Relaxed structures: In0.5625Al0.1875Ga0.25As/In0.1875Ga0.8125As0.1875Sb0.8125 on InP(001)

Each layer is strained to the substrate's lattice, and an alloy is one quasirandom cell.

A superlattice of the two layers (Al4As28Ga24In20Sb20), relaxed in r2SCAN:
96
Lattice="8.3226 0 0 0 8.3226 0 0 0 36.6307" pbc="T T T"
In 8.317 0.138 0.716
In 8.321 4.035 0.698
In 4.155 0.035 0.799
Ga 4.146 4.102 0.773
As 6.146 4.034 2.199
As 2.162 4.106 2.185
As 2.05 0.036 2.312
As 6.259 0.127 2.336
In 6.226 6.201 3.688
Al 6.203 2.123 3.753
In 2.097 6.194 3.757
In 2.12 2.115 3.857
As 8.19 2.197 5.195
As 4.299 2.081 5.312
As 8.293 6.138 5.257
As 4.193 6.247 5.328
Al 4.214 0.003 6.672
In 8.248 0.019 6.671
Ga 4.214 4.165 6.66
Ga 8.257 4.155 6.666
As 2.076 4.153 7.909
As 2.179 0.008 8.008
As 6.232 4.164 8.113
As 6.118 8.321 8.22
In 2.116 2.116 9.523
Al 6.207 2.112 9.521
In 2.112 6.207 9.523
Ga 6.206 6.208 9.524
As 8.218 2.088 10.9
As 8.208 6.243 10.919
As 4.269 2.191 11.01
As 4.274 6.144 11.03
In 4.228 0.017 12.478
In 8.245 0.013 12.475
Ga 4.227 4.156 12.468
In 8.249 4.157 12.485
As 2.191 4.187 13.816
As 2.075 8.304 13.932
As 6.119 4.078 14.031
As 6.237 0.099 14.143
In 2.117 2.122 15.398
Al 6.204 2.118 15.52
In 2.145 6.207 15.471
In 6.189 6.218 15.551
As 8.267 2.205 16.859
As 4.21 2.074 16.977
As 0.031 6.129 16.988
As 4.139 6.266 17.17
In 0.048 0.04 18.344
Ga 0.018 4.127 18.382
Ga 4.151 4.1 18.39
Ga 4.136 0.08 18.468
Sb 6.245 4.072 19.909
Sb 6.206 0.136 20.014
Sb 2.089 4.115 19.986
Sb 2.135 0.038 20.158
Ga 2.141 6.173 21.59
In 6.178 6.232 21.566
Ga 2.014 2.148 21.707
Ga 6.311 2.141 21.65
As 8.299 2.209 23.097
Sb 0.07 6.124 23.143
Sb 4.188 2.118 23.196
Sb 4.092 6.22 23.334
In 0.015 0.102 24.623
Ga 8.257 4.067 24.731
Ga 4.149 0.059 24.789
Ga 4.263 4.111 24.861
Sb 2.071 4.106 26.275
As 6.283 4.109 26.259
Sb 2.117 0.047 26.391
Sb 6.209 0.016 26.359
Ga 6.234 6.097 27.728
Ga 6.302 2.191 27.834
Ga 2.116 6.199 27.818
Ga 2.007 2.123 27.935
As 8.305 2.177 29.283
Sb 8.312 6.139 29.289
Sb 4.164 2.124 29.388
Sb 4.195 6.193 29.408
In 8.317 0.09 30.848
Ga 0.028 4.056 30.841
Ga 4.165 0.026 30.927
Ga 4.144 4.13 31.016
Sb 6.301 4.043 32.439
Sb 6.173 0.124 32.547
Sb 2.033 4.124 32.533
Sb 2.146 0.001 32.586
Ga 2.096 6.206 34.116
In 6.227 6.209 34.093
Ga 2.015 2.083 34.169
Ga 6.309 2.123 34.196
As 0.006 2.078 35.584
Sb 4.154 2.159 35.685
Sb 0.077 6.254 35.725
Sb 4.09 6.141 35.801
